Relaxed point defects in La3Mg3Ru2 (C2/m)

Each is one defect in a periodic cell, named by the atoms that it adds and removes. Nearby atoms may have rearranged, and its site needn't be the most stable one. Unless it was free, the lattice is the bulk crystal's, which may come from another functional.

One La vacancy (La17Mg18Ru12), relaxed in r2SCAN:
47
Lattice="7.7461 7.7816 0.0636 -15.4922 0 -0.1272 14.1459 0 10.4009" pbc="T T T"
Mg -5.739 5.324 0.042
Mg 2.007 2.457 0.106
Mg -5.865 0 0.157
Ru -4.8 2.631 0.493
Ru -12.23 0 0.561
Ru 2.946 5.151 0.557
La -2.945 0 2.098
La 4.724 2.518 2.231
La -3.022 5.263 2.167
Mg -8.135 0 2.421
Mg -0.454 2.682 2.562
Mg 7.292 5.099 2.625
La 2.033 0 2.665
La -5.522 2.618 2.761
La 2.224 5.163 2.825
Ru -3.617 0 4.363
Ru -3.785 5.176 4.44
Ru 3.961 2.605 4.504
Mg -2.856 2.599 4.905
Mg 4.709 0 4.959
Mg 4.89 5.183 4.968
La -0.749 0 5.069
La 6.998 2.518 5.132
La -0.749 5.263 5.069
Mg -6.206 0 5.178
Mg 1.358 2.599 5.233
Mg 9.104 5.183 5.296
Ru 2.286 5.176 5.697
Ru 2.12 0 5.775
Ru 10.032 2.606 5.76
La 4.024 2.619 7.375
La 11.77 5.163 7.439
La -3.53 0 7.471
Mg -1.043 2.683 7.576
Mg 6.703 5.098 7.639
Mg 6.638 0 7.715
La 1.448 0 8.039
La 9.271 2.516 8.033
La 1.525 5.266 7.97
Ru 10.735 0 9.577
Ru 3.308 2.631 9.647
Ru 11.054 5.151 9.711
Mg 4.369 0 9.981
Mg 4.245 5.325 10.094
Mg 11.991 2.457 10.158
La 6.325 2.677 10.269
La 14.071 5.104 10.332

One Mg vacancy (La18Mg17Ru12), relaxed in r2SCAN:
47
Lattice="7.7461 7.7816 0.0636 -15.4922 0 -0.1272 14.1459 0 10.4009" pbc="T T T"
Mg 2.295 2.594 0.062
Mg -5.593 5.197 0.107
Mg 2.153 7.773 0.171
Ru -12.442 0.003 0.526
Ru -4.706 2.594 0.584
Ru 3.05 5.184 0.653
La -2.929 0.076 2.233
La -2.929 5.112 2.233
La 4.885 2.594 2.315
Mg 7.41 5.262 2.632
Mg -0.337 7.707 2.568
La -5.558 2.594 2.822
La 2.256 0.076 2.904
La 2.256 5.112 2.904
Ru -3.724 0.003 4.484
Ru -3.724 5.184 4.484
Ru 4.032 2.594 4.553
Mg 4.92 5.197 5.03
La -0.726 0.047 5.144
Mg -2.969 2.594 5.075
La -0.726 5.141 5.144
Mg 12.666 7.773 5.093
La 7.068 2.594 5.21
Mg 1.419 7.751 5.307
Mg 1.475 2.594 5.428
Mg 9.165 5.219 5.37
Ru 2.286 0.008 5.746
Ru 2.286 5.18 5.746
Ru 9.905 2.594 5.81
La 4.202 2.594 7.403
La 4.138 7.778 7.423
La 11.884 5.192 7.486
Mg -1.01 2.594 7.705
Mg 6.736 5.222 7.769
Mg 14.482 7.747 7.832
La 9.271 2.594 8.134
La 1.589 5.192 8.052
La 9.335 7.778 8.115
Ru 3.568 2.594 9.728
Ru 11.187 0.008 9.792
Ru 11.187 5.18 9.792
Mg 11.997 2.594 10.109
Mg 4.308 5.219 10.167
Mg 12.054 7.751 10.231
La -1.294 0.047 10.266
La 6.404 2.594 10.328
La 14.199 5.141 10.393

One Ru vacancy (La18Mg18Ru11), relaxed in r2SCAN:
47
Lattice="7.7461 7.7816 0.0636 -15.4922 0 -0.1272 14.1459 0 10.4009" pbc="T T T"
Mg -5.406 0 -0.004
Mg 2.224 2.648 0.145
Mg -5.522 5.134 0.082
Ru -4.575 2.569 0.551
Ru 3.171 5.213 0.615
La -2.813 0 2.207
La -2.771 4.96 2.219
La 4.975 2.821 2.282
Mg -8.153 0 2.49
Mg -0.107 2.528 2.478
Mg 7.639 5.254 2.542
La -5.451 2.521 2.784
La 2.295 5.261 2.848
La 2.537 0 3.01
Ru -3.694 0 4.45
Ru 4.161 2.596 4.523
Ru -3.585 5.186 4.46
Mg -2.756 2.574 4.938
Mg 5.16 0 4.978
Mg 4.99 5.208 5.002
La -0.58 0 5.079
La -0.579 5.132 5.109
Mg -6.291 0 5.218
La 7.167 2.649 5.172
Mg 1.56 2.574 5.273
Mg 9.306 5.208 5.336
Ru 2.499 0 5.572
Ru 2.375 5.183 5.719
Ru 10.121 2.599 5.783
La -3.546 0 7.243
La 4.257 2.545 7.364
La 12.003 5.237 7.428
Mg 6.898 0 7.697
Mg -0.912 2.561 7.672
Mg 6.834 5.22 7.735
La 1.686 5.121 8.016
La 1.604 0 8.079
La 9.432 2.66 8.08
Ru 3.486 2.649 9.638
Ru 11.232 5.132 9.701
Ru 11.407 0 9.756
Mg 4.413 5.174 10.092
La -1.359 0 10.196
Mg 12.159 2.608 10.156
Mg 4.04 0 10.31
La 6.466 2.508 10.279
La 14.212 5.273 10.343
